Relaxed point defects in Ba4NaSb3 (Pnma)

Each is one defect in a periodic cell, named by the atoms that it adds and removes. Nearby atoms may have rearranged, and its site needn't be the most stable one. Unless it was free, the lattice is the bulk crystal's, which may come from another functional.

One Sb vacancy (Ba32Na8Sb23, charge +3), relaxed in r2SCAN+rVV10:
63
Lattice="0 -10.6024 -8.8575 0 10.6024 -8.8575 13.6418 0 -8.8575" pbc="T T T"
Ba 12.867 -0.293 -24.14
Sb 9.255 0.008 -22.68
Sb 13.496 2.64 -22.689
Ba 10.769 2.572 -20.733
Ba 10.515 -2.581 -20.608
Ba 7.328 0.313 -19.787
Sb 11.27 -5.332 -18.35
Na 13.356 -2.783 -18.265
Sb 11.275 5.235 -18.304
Sb 6.933 -2.578 -18.212
Sb 11.797 0.055 -18.181
Na 13.459 7.916 -18.249
Sb 6.633 2.629 -17.264
Na 13.485 2.729 -17.206
Sb 2.371 -0.037 -17.094
Ba 9.706 -2.609 -16.365
Ba 9.77 7.942 -16.341
Ba 9.978 -7.946 -16.192
Ba 9.869 2.644 -16.191
Ba 6.119 -4.968 -15.808
Ba 6.091 5.587 -15.842
Ba 5.917 -0.249 -15.725
Ba 12.75 -5.012 -15.191
Ba 12.769 5.547 -15.158
Ba 3.126 2.714 -14.865
Ba 12.434 -0.285 -14.823
Ba 2.887 -2.699 -14.735
Sb 9.189 -5.221 -13.917
Sb 9.02 -0.035 -13.901
Sb 9.153 5.367 -13.896
Na 7.046 -7.783 -13.849
Sb 13.596 2.613 -13.773
Na 6.977 2.746 -13.785
Sb 0.148 -2.661 -12.836
Na 6.826 -2.659 -12.809
Sb 4.617 -5.386 -12.71
Sb 4.605 5.299 -12.711
Na 6.655 7.822 -12.727
Sb 4.371 0.078 -12.508
Ba 10.752 2.642 -11.899
Ba 10.475 -2.663 -11.69
Ba 0.926 0.281 -11.55
Ba 0.684 -5.592 -11.347
Ba 0.65 4.968 -11.34
Ba 7.72 -5.586 -10.762
Ba 7.542 0.316 -10.784
Ba 7.757 5.061 -10.701
Ba 3.776 -2.886 -10.572
Ba 3.995 2.945 -10.385
Ba 3.651 7.919 -10.381
Ba 3.858 -7.918 -10.261
Sb 11.333 0.061 -9.509
Sb 6.968 -2.637 -9.364
Na 0.101 -7.956 -8.35
Sb 2.257 -5.144 -8.275
Sb 6.61 2.639 -8.321
Sb 2.25 5.273 -8.275
Ba 6.378 -0.313 -6.791
Ba 3.225 2.821 -5.933
Ba 2.934 -2.858 -5.688
Sb 4.364 -0.019 -4.011
Sb 0.139 -2.696 -3.907
Ba 0.864 0.238 -2.497

One Sb vacancy (Ba32Na8Sb23, charge +1), relaxed in r2SCAN+rVV10:
63
Lattice="0 -10.6024 -8.8575 0 10.6024 -8.8575 13.6418 0 -8.8575" pbc="T T T"
Ba 12.848 -0.264 -24.086
Sb 9.224 -0.012 -22.741
Sb 13.536 2.642 -22.623
Ba 10.765 2.646 -20.77
Ba 10.51 -2.612 -20.633
Ba 7.618 0.286 -19.652
Sb 11.292 -5.352 -18.359
Sb 11.375 0.038 -18.298
Sb 11.321 5.253 -18.307
Na 13.337 -2.736 -18.24
Sb 6.922 -2.618 -18.195
Na 13.48 7.934 -18.234
Sb 6.653 2.631 -17.238
Sb 2.342 -0.022 -17.102
Ba 9.698 -2.664 -16.35
Ba 9.763 7.931 -16.352
Ba 9.958 -7.942 -16.195
Ba 9.924 2.657 -16.206
Ba 6.025 -4.999 -15.802
Ba 6.047 5.578 -15.814
Ba 5.971 -0.263 -15.741
Ba 12.826 -5.032 -15.218
Ba 12.824 5.558 -15.174
Ba 12.625 -0.297 -15.083
Ba 3.141 2.663 -14.845
Ba 2.893 -2.618 -14.692
Sb 9.135 -5.247 -13.91
Sb 9.091 -0.047 -13.909
Sb 9.136 5.353 -13.913
Na 6.985 -7.879 -13.798
Sb 13.553 2.607 -13.787
Na 7.015 2.701 -13.815
Na 6.72 -2.672 -12.776
Sb 0.144 -2.634 -12.811
Sb 4.53 -5.379 -12.683
Sb 4.532 5.32 -12.7
Na 6.638 7.906 -12.723
Sb 4.43 0.06 -12.573
Ba 10.745 2.636 -11.908
Ba 10.492 -2.658 -11.731
Ba 0.744 -5.585 -11.366
Ba 0.866 0.284 -11.32
Ba 0.759 5.006 -11.3
Ba 7.668 -5.592 -10.765
Ba 7.563 0.293 -10.787
Ba 7.695 5.056 -10.744
Ba 3.712 -2.815 -10.479
Ba 3.655 7.983 -10.383
Ba 3.896 -7.981 -10.268
Ba 3.951 2.867 -10.341
Sb 11.319 0.049 -9.486
Sb 6.953 -2.651 -9.353
Na 0.019 2.732 -8.386
Na 0.145 -7.956 -8.349
Sb 2.29 -5.254 -8.272
Sb 6.628 2.647 -8.342
Sb 2.31 5.414 -8.223
Ba 6.291 -0.298 -6.828
Ba 3.17 2.742 -6.016
Ba 2.901 -2.752 -5.796
Sb 0.136 -2.683 -3.937
Sb 4.465 0.022 -3.928
Ba 0.8 0.251 -2.498

One Sb vacancy (Ba32Na8Sb23, charge +2, atomic moments summing to 0.2 μB), relaxed in r2SCAN+rVV10:
63
Lattice="0 -10.6024 -8.8575 0 10.6024 -8.8575 13.6418 0 -8.8575" pbc="T T T"
Ba 12.876 -0.288 -24.114
Sb 9.209 -0.005 -22.716
Sb 13.51 2.628 -22.649
Ba 10.758 2.574 -20.736
Ba 10.508 -2.579 -20.602
Ba 7.394 0.31 -19.763
Sb 11.281 -5.338 -18.349
Na 13.357 -2.745 -18.255
Sb 11.298 5.226 -18.307
Sb 6.935 -2.591 -18.225
Sb 11.593 0.04 -18.229
Na 13.483 7.914 -18.239
Sb 6.643 2.638 -17.267
Na 13.572 2.649 -17.224
Sb 2.37 -0.019 -17.095
Ba 9.698 -2.626 -16.377
Ba 9.77 7.942 -16.341
Ba 9.978 -7.952 -16.197
Ba 9.891 2.638 -16.201
Ba 6.072 -4.968 -15.818
Ba 5.943 -0.25 -15.757
Ba 6.077 5.582 -15.833
Ba 12.764 -5.032 -15.182
Ba 12.797 5.54 -15.169
Ba 12.521 -0.294 -14.922
Ba 3.131 2.689 -14.854
Ba 2.902 -2.651 -14.7
Na 7.029 -7.79 -13.857
Sb 9.168 -5.222 -13.916
Sb 9.069 -0.042 -13.902
Sb 9.141 5.357 -13.903
Sb 13.578 2.609 -13.767
Na 6.968 2.73 -13.796
Na 6.798 -2.653 -12.813
Sb 0.146 -2.647 -12.818
Sb 4.582 -5.377 -12.703
Sb 4.569 5.299 -12.703
Na 6.657 7.832 -12.739
Sb 4.414 0.079 -12.576
Ba 10.751 2.635 -11.9
Ba 10.489 -2.662 -11.69
Ba 0.705 -5.583 -11.352
Ba 0.934 0.278 -11.417
Ba 0.698 4.969 -11.31
Ba 7.705 -5.583 -10.768
Ba 7.557 0.307 -10.785
Ba 7.74 5.058 -10.716
Ba 3.759 -2.833 -10.526
Ba 3.654 7.943 -10.383
Ba 3.865 -7.923 -10.264
Ba 3.963 2.883 -10.339
Sb 11.342 0.063 -9.492
Sb 6.975 -2.642 -9.361
Na 0.112 -7.954 -8.341
Sb 2.26 -5.173 -8.269
Sb 6.632 2.652 -8.333
Sb 2.279 5.368 -8.241
Ba 6.287 -0.297 -6.823
Ba 3.193 2.781 -5.994
Ba 2.921 -2.801 -5.734
Sb 4.381 0.005 -3.961
Sb 0.142 -2.702 -3.908
Ba 0.85 0.238 -2.494

One Ba vacancy (Ba31Na8Sb24, charge -2), relaxed in r2SCAN+rVV10:
63
Lattice="0 -10.6024 -8.8575 0 10.6024 -8.8575 13.6418 0 -8.8575" pbc="T T T"
Ba 12.84 -0.261 -23.923
Sb 9.106 -0.106 -22.748
Sb 13.467 2.709 -22.665
Ba 10.775 2.622 -20.739
Ba 10.605 -2.664 -20.502
Ba 7.618 0.226 -19.624
Sb 11.165 -5.51 -18.337
Sb 11.039 0.113 -18.256
Sb 11.352 5.232 -18.293
Sb 6.971 -2.719 -18.164
Na 13.533 7.884 -18.11
Sb 6.668 2.616 -17.25
Sb 2.321 -0.111 -17.088
Ba 9.766 -2.728 -16.3
Ba 9.714 7.908 -16.302
Ba 9.941 -8 -16.123
Ba 9.902 2.672 -16.131
Ba 5.967 -5.087 -15.793
Ba 6.128 -0.317 -15.798
Ba 5.935 5.493 -15.763
Ba 12.987 -4.996 -15.435
Ba 12.884 -0.274 -15.325
Ba 12.855 5.538 -15.133
Ba 3.099 2.51 -14.75
Ba 2.929 -2.634 -14.634
Sb 9.069 -5.288 -13.878
Sb 9.211 -0.099 -13.874
Sb 9.096 5.327 -13.879
Na 6.948 -7.973 -13.776
Na 6.905 2.56 -13.727
Sb 13.535 2.628 -13.64
Na 6.671 -2.7 -12.76
Sb 0.155 -2.605 -12.841
Na 6.755 7.883 -12.785
Sb 4.73 -0.008 -12.696
Sb 4.488 -5.343 -12.639
Sb 4.468 5.195 -12.621
Ba 10.721 2.531 -11.877
Ba 10.56 -2.722 -11.757
Ba 0.833 5.005 -11.422
Ba 0.666 -5.457 -11.188
Ba 7.606 4.96 -10.766
Ba 7.578 -5.577 -10.749
Na 0.244 -0.297 -10.713
Ba 7.686 0.182 -10.721
Ba 3.526 -2.549 -10.401
Ba 3.723 7.899 -10.37
Ba 3.878 -7.979 -10.252
Ba 3.808 2.451 -10.299
Sb 11.35 -0.04 -9.419
Sb 6.851 -2.69 -9.241
Na 0.108 2.662 -8.498
Sb 6.645 2.602 -8.395
Na 0.132 -8.117 -8.318
Sb 2.457 -5.393 -8.204
Sb 2.334 0.003 -8.207
Sb 2.283 5.343 -8.238
Ba 5.97 -0.277 -6.905
Ba 3.098 2.664 -5.935
Ba 2.934 -2.663 -5.824
Sb 0.113 -2.689 -4.05
Sb 4.491 0.004 -3.78
Ba 0.801 0.181 -2.497

One interstitial Sb atom (Ba32Na8Sb25, charge +1), relaxed in r2SCAN+rVV10:
65
Lattice="0 -10.6024 -8.8575 0 10.6024 -8.8575 13.6418 0 -8.8575" pbc="T T T"
Ba 12.876 -0.339 -24.028
Sb 9.115 -0.086 -22.761
Sb 13.62 2.622 -22.506
Ba 10.774 2.616 -20.782
Ba 10.51 -2.655 -20.551
Ba 7.664 0.304 -19.603
Na 12.46 7.949 -18.818
Sb 11.296 -5.388 -18.314
Sb 11.293 0.091 -18.314
Sb 11.298 5.165 -18.329
Sb 7.134 -2.649 -18.187
Na 13.458 -2.649 -18.151
Na 13.635 2.651 -17.251
Sb 6.587 2.617 -17.163
Sb 2.577 -0.14 -16.985
Ba 9.863 -2.645 -16.299
Ba 9.729 7.952 -16.304
Ba 9.882 -7.997 -16.173
Ba 9.882 2.695 -16.18
Ba 5.97 5.584 -15.778
Ba 6.133 -4.958 -15.7
Ba 6.128 -0.339 -15.704
Ba 12.795 -5.164 -15.214
Ba 12.788 -0.136 -15.215
Ba 12.891 5.643 -15.178
Ba 3.184 2.674 -14.736
Ba 2.993 -2.638 -14.324
Sb 9.12 -5.361 -13.898
Sb 9.118 0.043 -13.897
Sb 9.113 5.378 -13.906
Na 6.979 -7.986 -13.789
Na 6.977 2.666 -13.781
Sb 13.616 2.684 -13.657
Sb 13.442 -2.648 -13.05
Na 6.895 7.955 -12.859
Sb 0.136 -2.651 -12.658
Sb 4.55 -5.348 -12.56
Na 6.442 -2.647 -12.56
Sb 4.559 0.064 -12.56
Sb 4.505 5.274 -12.643
Ba 10.148 -2.662 -12.017
Ba 10.774 2.681 -11.925
Ba 0.796 -5.571 -11.275
Ba 0.783 0.267 -11.269
Ba 0.839 5.256 -11.299
Ba 7.647 -5.628 -10.711
Ba 7.663 0.314 -10.71
Ba 7.651 4.997 -10.746
Ba 3.983 7.964 -10.473
Ba 3.888 -7.932 -10.267
Ba 3.878 2.636 -10.275
Ba 3.639 -2.651 -10.242
Sb 11.293 0.13 -9.466
Sb 6.968 -2.655 -9.329
Na 0.002 -7.952 -8.386
Sb 1.16 7.957 -8.397
Sb 6.581 2.684 -8.318
Sb 2.309 -5.316 -8.168
Sb 2.306 0.018 -8.171
Sb 2.595 5.459 -8.121
Ba 5.972 -0.286 -6.927
Ba 3.184 2.64 -5.886
Ba 2.784 -2.648 -5.776
Sb 4.509 0.053 -3.789
Ba 0.825 0.056 -2.435

One interstitial Sb atom (Ba32Na8Sb25, charge +3), relaxed in r2SCAN+rVV10:
65
Lattice="0 -10.6024 -8.8575 0 10.6024 -8.8575 13.6418 0 -8.8575" pbc="T T T"
Ba 12.798 -0.239 -24.014
Sb 9.381 0.142 -22.734
Sb 13.446 2.773 -22.697
Ba 10.772 2.877 -20.671
Ba 10.535 -2.741 -20.644
Ba 7.65 0.231 -19.6
Sb 11.233 0.09 -18.458
Na 13.412 -2.482 -18.355
Sb 11.443 -5.206 -18.346
Sb 11.468 5.306 -18.282
Sb 6.942 -2.688 -18.164
Na 13.551 8.006 -18.249
Sb 6.691 2.551 -17.2
Sb 2.145 -0.104 -17.147
Ba 9.64 7.532 -16.355
Ba 9.742 -2.628 -16.347
Ba 9.979 2.68 -16.185
Ba 10.276 -7.315 -15.951
Ba 5.96 -5.112 -15.797
Ba 5.882 5.482 -15.809
Ba 6.131 -0.349 -15.695
Ba 13.187 -4.854 -15.34
Ba 12.74 -0.247 -15.24
Ba 13.062 5.602 -15.235
Ba 3.126 2.562 -14.821
Ba 2.914 -2.618 -14.696
Sb 9.226 -0.011 -13.911
Na 6.929 -8.07 -13.81
Sb 8.936 -5.107 -13.81
Na 6.985 2.636 -13.827
Sb 13.437 2.655 -13.757
Sb 9.026 5.314 -13.847
Na 6.606 -2.868 -12.768
Sb 0.164 -2.615 -12.798
Na 6.554 7.843 -12.767
Sb 4.421 -5.412 -12.701
Sb 4.457 0.013 -12.669
Sb 4.451 5.202 -12.631
Ba 10.688 2.746 -11.89
Ba 10.467 -2.705 -11.757
Ba 0.846 -5.567 -11.368
Ba 0.762 0.358 -11.417
Ba 0.897 5.058 -11.394
Ba 7.502 0.108 -10.955
Ba 7.417 -5.69 -10.796
Ba 7.545 5.012 -10.793
Ba 3.584 -2.697 -10.425
Ba 3.689 7.928 -10.327
Ba 3.924 -8.017 -10.195
Ba 4.012 2.564 -10.211
Sb 6.85 -2.795 -9.357
Sb 11.19 0.182 -9.365
Na 0.168 2.667 -8.371
Na 0.25 -7.949 -8.33
Sb 2.456 -5.326 -8.258
Sb 2.232 -0.072 -8.254
Sb 7.005 2.541 -8.335
Sb 2.472 5.225 -8.258
Sb 8.838 0.237 -7.791
Ba 5.599 -0.38 -7.137
Ba 3.048 2.634 -5.915
Ba 2.874 -2.68 -5.769
Sb 0.09 -2.582 -3.9
Sb 4.591 0.005 -3.839
Ba 1.033 0.315 -2.673

One interstitial Sb atom (Ba32Na8Sb25, charge -1), relaxed in r2SCAN+rVV10:
65
Lattice="0 -10.6024 -8.8575 0 10.6024 -8.8575 13.6418 0 -8.8575" pbc="T T T"
Ba 13.054 -0.407 -24.191
Sb 9.103 -0.11 -22.745
Sb 13.551 2.594 -22.551
Ba 10.739 2.599 -20.785
Ba 10.572 -2.65 -20.589
Ba 7.709 0.26 -19.559
Na 12.642 7.91 -18.655
Sb 11.187 5.194 -18.371
Sb 11.317 -5.368 -18.317
Sb 11.317 0.071 -18.312
Sb 7.031 -2.65 -18.081
Na 13.525 -2.64 -18.112
Sb 6.692 2.67 -17.218
Sb 2.441 0.269 -17.061
Ba 9.795 -2.664 -16.273
Ba 9.726 7.937 -16.312
Ba 9.965 -8.045 -16.16
Ba 9.934 2.711 -16.165
Ba 5.933 -5.074 -15.789
Ba 5.967 -0.241 -15.771
Ba 5.969 5.593 -15.803
Ba 12.974 5.619 -15.267
Ba 12.783 -5.139 -15.205
Ba 12.764 -0.169 -15.186
Ba 3.15 2.734 -14.706
Ba 3.024 -2.604 -14.347
Sb 9.063 -5.351 -13.949
Sb 9.086 0.013 -13.939
Sb 9.118 5.377 -13.885
Na 6.975 -8.047 -13.798
Na 6.985 2.711 -13.783
Sb 13.552 2.661 -13.614
Sb 13.486 -2.652 -13.024
Na 6.88 7.969 -12.872
Sb 0.174 -2.655 -12.671
Na 6.537 -2.657 -12.704
Sb 4.51 -5.336 -12.608
Sb 4.538 0.057 -12.589
Sb 4.564 5.295 -12.63
Ba 10.231 -2.684 -11.949
Ba 10.726 2.675 -11.887
Ba 0.812 -5.584 -11.256
Ba 0.803 0.282 -11.272
Ba 0.804 5.206 -11.28
Ba 7.621 -5.614 -10.776
Ba 7.658 0.276 -10.769
Ba 7.669 5.049 -10.723
Ba 3.945 8.035 -10.525
Ba 3.662 -2.659 -10.293
Ba 3.925 -7.923 -10.236
Ba 3.934 2.598 -10.248
Sb 11.192 0.032 -9.499
Sb 6.964 -2.667 -9.35
Na 0.112 2.574 -8.363
Sb 6.714 2.632 -8.388
Sb 1.514 7.751 -8.372
Na 0.237 -7.903 -8.287
Sb 2.322 -0.096 -8.152
Sb 2.33 4.904 -8.191
Sb 2.327 -5.206 -8.145
Ba 5.982 -0.292 -6.973
Ba 2.816 -2.645 -5.751
Ba 3.119 2.534 -5.829
Sb 4.615 0.064 -3.797
Ba 0.758 0.078 -2.372

One interstitial Sb atom (Ba32Na8Sb25, charge -3), loosely relaxed in r2SCAN+rVV10:
65
Lattice="0 -10.6024 -8.8575 0 10.6024 -8.8575 13.6418 0 -8.8575" pbc="T T T"
Ba 12.198 -0.87 -23.99
Sb 13.06 1.971 -23.276
Sb 8.9 -0.309 -22.877
Ba 11.013 2.924 -20.745
Ba 10.497 -2.795 -20.508
Ba 7.746 0.279 -19.705
Sb 11.19 0.132 -18.53
Sb 11.244 -5.486 -18.299
Sb 11.377 5.415 -18.285
Sb 7.275 -2.651 -18.153
Na 13.598 -2.644 -17.923
Na 13.498 8.25 -17.728
Na 13.475 -8.617 -17.472
Sb 6.579 2.594 -17.313
Sb 2.271 -0.195 -17.242
Ba 9.524 7.736 -16.406
Ba 9.822 2.687 -16.306
Ba 9.874 -8.097 -16.167
Ba 10.02 -2.683 -16.122
Ba 5.856 5.517 -15.859
Ba 6.071 -5.021 -15.806
Ba 6.118 -0.334 -15.805
Ba 12.903 0.236 -15.603
Ba 12.988 -5.435 -15.258
Ba 12.841 5.411 -15.113
Ba 2.892 2.445 -14.897
Ba 2.814 -2.613 -14.661
Na 6.927 -8.066 -13.855
Sb 9.121 -5.366 -13.898
Sb 9.068 0.055 -13.948
Na 6.898 2.637 -13.853
Sb 9.139 5.225 -13.939
Sb 13.254 -2.48 -13.733
Na 6.783 7.965 -12.938
Na 6.538 -2.692 -12.757
Sb 4.503 -5.363 -12.706
Sb 0.121 -2.839 -12.714
Sb 4.497 0.004 -12.75
Sb 4.613 5.525 -12.667
Sb 0.806 3.376 -12.306
Ba 10.735 2.557 -11.946
Ba 10.44 -2.639 -11.847
Ba 0.723 0.158 -11.443
Ba 0.758 -5.625 -11.095
Ba 0.912 6.216 -11.143
Ba 7.497 -5.647 -10.864
Ba 7.545 0.254 -10.804
Ba 7.658 4.993 -10.787
Ba 3.576 -2.686 -10.489
Ba 3.758 2.821 -10.466
Ba 3.788 -8.052 -10.359
Ba 4.071 8.034 -10.298
Sb 11.209 -0.085 -9.569
Sb 6.826 -2.715 -9.445
Na 0.165 3.198 -9.108
Sb 2.367 -0.028 -8.361
Sb 6.576 2.645 -8.429
Sb 2.465 -5.272 -8.178
Sb 2.427 5.449 -8.164
Ba 5.858 -0.304 -7.07
Ba 3.132 2.686 -6.029
Ba 2.792 -2.598 -5.884
Sb 0.068 2.642 -4.56
Sb 4.49 0.019 -3.864
Ba 0.785 -0.083 -2.694

One interstitial Sb atom (Ba32Na8Sb25, charge +2, atomic moments summing to 0.4 μB), relaxed in r2SCAN+rVV10:
65
Lattice="0 -10.6024 -8.8575 0 10.6024 -8.8575 13.6418 0 -8.8575" pbc="T T T"
Ba 12.798 -0.251 -24.036
Sb 9.323 0.012 -22.781
Sb 13.426 2.753 -22.703
Ba 10.744 2.821 -20.697
Ba 10.517 -2.74 -20.622
Ba 7.671 0.247 -19.624
Sb 11.254 0.087 -18.422
Sb 11.449 -5.218 -18.347
Na 13.415 -2.486 -18.338
Sb 11.443 5.235 -18.309
Sb 6.962 -2.658 -18.179
Na 13.585 7.909 -18.201
Sb 6.689 2.549 -17.206
Sb 2.243 -0.083 -17.105
Ba 9.64 7.53 -16.379
Ba 9.736 -2.605 -16.327
Ba 9.963 2.652 -16.186
Ba 10.177 -7.289 -15.97
Ba 5.905 -5.048 -15.806
Ba 5.893 5.481 -15.81
Ba 6.084 -0.344 -15.704
Ba 13.186 -4.874 -15.342
Ba 12.765 -0.239 -15.219
Ba 12.955 5.58 -15.196
Ba 3.134 2.578 -14.803
Ba 2.895 -2.624 -14.674
Na 6.933 -8.069 -13.877
Sb 9.203 -0.013 -13.883
Sb 9.061 5.275 -13.857
Sb 8.912 -5.084 -13.814
Na 6.993 2.628 -13.812
Sb 13.471 2.65 -13.723
Sb 0.137 -2.609 -12.798
Na 6.585 7.876 -12.777
Sb 4.388 -5.384 -12.689
Na 6.591 -2.836 -12.741
Sb 4.457 0.023 -12.647
Sb 4.446 5.237 -12.639
Ba 10.699 2.707 -11.862
Ba 10.481 -2.735 -11.76
Ba 0.868 -5.555 -11.374
Ba 0.758 0.354 -11.409
Ba 0.885 5.05 -11.411
Ba 7.489 0.138 -10.898
Ba 7.392 -5.7 -10.819
Ba 7.532 5.023 -10.792
Ba 3.595 -2.683 -10.417
Ba 3.701 7.955 -10.352
Ba 3.917 -8.026 -10.206
Ba 3.955 2.617 -10.203
Sb 11.418 -0.005 -9.48
Sb 6.853 -2.803 -9.371
Na 0.144 2.693 -8.36
Na 0.253 -7.956 -8.319
Sb 2.456 -5.326 -8.256
Sb 2.242 -0.069 -8.251
Sb 6.817 2.634 -8.341
Sb 2.364 5.306 -8.247
Sb 9.069 0.289 -7.881
Ba 5.782 -0.357 -7.107
Ba 3.079 2.639 -5.941
Ba 2.905 -2.631 -5.774
Sb 0.115 -2.596 -3.913
Sb 4.593 0.022 -3.846
Ba 0.935 0.296 -2.574

One interstitial Sb atom (Ba32Na8Sb25, charge -2, atomic moments summing to 0.3 μB), relaxed in r2SCAN+rVV10:
65
Lattice="0 -10.6024 -8.8575 0 10.6024 -8.8575 13.6418 0 -8.8575" pbc="T T T"
Ba 12.168 -0.864 -23.941
Sb 13.118 1.973 -23.241
Sb 8.894 -0.295 -22.872
Ba 10.986 2.894 -20.755
Ba 10.486 -2.789 -20.491
Ba 7.73 0.282 -19.697
Sb 11.2 0.144 -18.513
Sb 11.261 -5.465 -18.294
Sb 11.357 5.385 -18.297
Sb 7.261 -2.649 -18.147
Na 13.622 -2.655 -17.914
Na 13.544 8.269 -17.675
Na 13.525 -8.631 -17.455
Sb 2.306 -0.19 -17.262
Sb 6.575 2.605 -17.314
Ba 9.539 7.73 -16.416
Ba 9.814 2.694 -16.3
Ba 9.872 -8.09 -16.182
Ba 10.006 -2.677 -16.117
Ba 5.88 5.53 -15.864
Ba 6.067 -5.027 -15.808
Ba 6.105 -0.321 -15.809
Ba 12.898 0.233 -15.577
Ba 12.979 -5.437 -15.272
Ba 12.833 5.422 -15.117
Ba 2.951 2.473 -14.901
Ba 2.81 -2.617 -14.667
Na 6.91 -8.07 -13.857
Sb 9.113 -5.371 -13.903
Sb 9.073 0.055 -13.948
Sb 9.143 5.232 -13.935
Na 6.909 2.648 -13.839
Sb 13.243 -2.499 -13.728
Na 6.778 7.965 -12.944
Na 6.541 -2.681 -12.765
Sb 4.498 -5.362 -12.71
Sb 0.112 -2.826 -12.725
Sb 4.498 0.012 -12.747
Sb 4.611 5.498 -12.68
Sb 0.805 3.366 -12.345
Ba 10.738 2.564 -11.926
Ba 10.419 -2.634 -11.83
Ba 0.746 0.145 -11.426
Ba 0.756 -5.611 -11.115
Ba 0.84 6.212 -11.137
Ba 7.487 -5.642 -10.871
Ba 7.531 0.257 -10.817
Ba 7.647 4.998 -10.792
Ba 3.587 -2.686 -10.492
Ba 3.762 2.809 -10.45
Ba 3.789 -8.049 -10.366
Ba 4.071 8.013 -10.315
Sb 11.247 -0.074 -9.544
Sb 6.837 -2.708 -9.449
Na 0.13 3.159 -9.126
Sb 6.582 2.641 -8.435
Sb 2.355 -0.041 -8.344
Sb 2.443 -5.269 -8.189
Sb 2.406 5.438 -8.191
Ba 5.856 -0.307 -7.071
Ba 3.132 2.689 -6.044
Ba 2.804 -2.617 -5.887
Sb 0.07 2.651 -4.561
Sb 4.48 0.011 -3.87
Ba 0.799 -0.077 -2.734

One interstitial Na atom (Ba32Na9Sb24, charge +1), relaxed in r2SCAN+rVV10:
65
Lattice="0 -10.6024 -8.8575 0 10.6024 -8.8575 13.6418 0 -8.8575" pbc="T T T"
Ba 12.829 -0.235 -24.016
Sb 9.406 0.022 -22.662
Sb 13.508 2.719 -22.599
Ba 10.734 2.718 -20.72
Ba 10.551 -2.639 -20.604
Ba 7.725 0.247 -19.57
Sb 11.292 -5.334 -18.313
Sb 11.292 0.093 -18.33
Sb 11.281 5.361 -18.309
Na 13.45 -2.522 -18.24
Na 13.493 8.053 -18.197
Sb 6.895 -2.656 -18.116
Sb 6.72 2.666 -17.269
Sb 2.299 -0.029 -17.065
Ba 9.703 -2.659 -16.314
Ba 9.723 7.947 -16.343
Ba 9.958 2.7 -16.175
Ba 9.924 -7.882 -16.139
Ba 5.966 -5.085 -15.807
Ba 5.988 5.555 -15.771
Ba 6.003 -0.222 -15.741
Ba 12.916 -4.977 -15.251
Ba 12.721 -0.26 -15.177
Ba 12.878 5.596 -15.219
Ba 3.117 2.672 -14.804
Ba 2.927 -2.624 -14.689
Sb 9.06 -5.228 -13.875
Sb 9.141 -0.021 -13.936
Sb 9.093 5.391 -13.875
Sb 13.507 2.659 -13.794
Na 6.982 2.662 -13.743
Na 6.813 -7.756 -13.563
Sb 0.184 -2.667 -12.786
Na 6.629 -2.601 -12.763
Sb 4.518 -5.409 -12.688
Sb 4.507 5.372 -12.683
Sb 4.522 0.117 -12.56
Na 6.608 7.824 -12.607
Ba 10.752 2.689 -11.93
Ba 10.573 -2.636 -11.808
Ba 0.813 0.3 -11.399
Ba 0.726 -5.619 -11.345
Ba 0.7 5.105 -11.331
Ba 7.877 0.265 -10.756
Ba 7.632 -5.436 -10.687
Ba 7.691 5.027 -10.693
Ba 3.531 -2.938 -10.483
Ba 3.845 3.013 -10.37
Ba 3.645 8.016 -10.367
Ba 3.923 -7.967 -10.221
Sb 11.326 0.083 -9.46
Na 4.76 -0.019 -9.443
Sb 6.756 -2.515 -9.199
Sb 6.556 2.512 -8.405
Na 0.086 2.589 -8.354
Na 0.148 -7.975 -8.311
Sb 2.311 -5.325 -8.236
Sb 2.051 -0.114 -8.228
Sb 2.293 5.377 -8.228
Ba 6.48 -0.288 -6.509
Ba 3.129 2.548 -6.042
Ba 2.962 -2.564 -5.878
Sb 0.181 -2.596 -3.973
Sb 4.554 0.071 -3.754
Ba 0.814 0.314 -2.507

One interstitial Ba atom (Ba33Na8Sb24, charge +2), relaxed in r2SCAN+rVV10:
65
Lattice="0 -10.6024 -8.8575 0 10.6024 -8.8575 13.6418 0 -8.8575" pbc="T T T"
Ba 12.881 -0.252 -24.049
Sb 13.49 2.74 -22.653
Sb 9.626 0.023 -22.609
Ba 10.741 2.761 -20.724
Ba 10.561 -2.66 -20.594
Ba 7.761 0.255 -19.574
Sb 11.298 -5.325 -18.306
Sb 11.205 0.098 -18.29
Sb 11.331 5.324 -18.296
Na 13.425 -2.533 -18.217
Na 13.537 8 -18.206
Sb 6.883 -2.649 -18.145
Sb 6.677 2.659 -17.255
Na 13.633 2.611 -17.221
Sb 2.314 -0.026 -17.104
Ba 9.679 -2.646 -16.324
Ba 9.797 7.854 -16.35
Ba 9.906 2.711 -16.165
Ba 10.01 -7.845 -16.089
Ba 5.986 -5.033 -15.791
Ba 5.996 -0.227 -15.769
Ba 5.931 5.562 -15.804
Ba 12.943 -4.927 -15.257
Ba 12.916 5.591 -15.204
Ba 12.577 -0.254 -15.099
Ba 3.107 2.678 -14.826
Ba 2.925 -2.609 -14.715
Sb 9.067 -5.212 -13.874
Sb 9.085 -0.021 -13.901
Sb 9.041 5.411 -13.87
Sb 13.489 2.656 -13.78
Na 6.936 2.681 -13.727
Na 6.743 -7.765 -13.615
Sb 0.217 -2.684 -12.768
Na 6.698 -2.559 -12.755
Sb 4.517 -5.461 -12.723
Sb 4.464 5.401 -12.721
Sb 4.458 0.142 -12.625
Na 6.589 7.769 -12.588
Ba 10.73 2.734 -11.94
Ba 10.568 -2.685 -11.787
Ba 0.63 0.321 -11.392
Ba 0.72 5.101 -11.373
Ba 0.677 -5.647 -11.322
Ba 7.62 -5.532 -10.734
Ba 8.023 0.275 -10.706
Ba 7.735 5.034 -10.657
Ba 3.482 -3.085 -10.592
Ba 3.872 3.19 -10.375
Ba 3.64 8.068 -10.405
Ba 3.914 -8.022 -10.255
Sb 11.31 0.08 -9.452
Ba 4.777 -0.034 -9.362
Sb 6.868 -2.612 -9.257
Na 0.164 -7.935 -8.281
Sb 2.321 -5.321 -8.253
Sb 6.628 2.566 -8.33
Sb 1.797 -0.142 -8.192
Sb 2.293 5.416 -8.242
Ba 6.817 -0.352 -6.435
Ba 3.087 2.548 -6.036
Ba 2.938 -2.511 -5.872
Sb 0.178 -2.581 -3.942
Sb 4.667 0.072 -3.879
Ba 0.716 0.327 -2.462
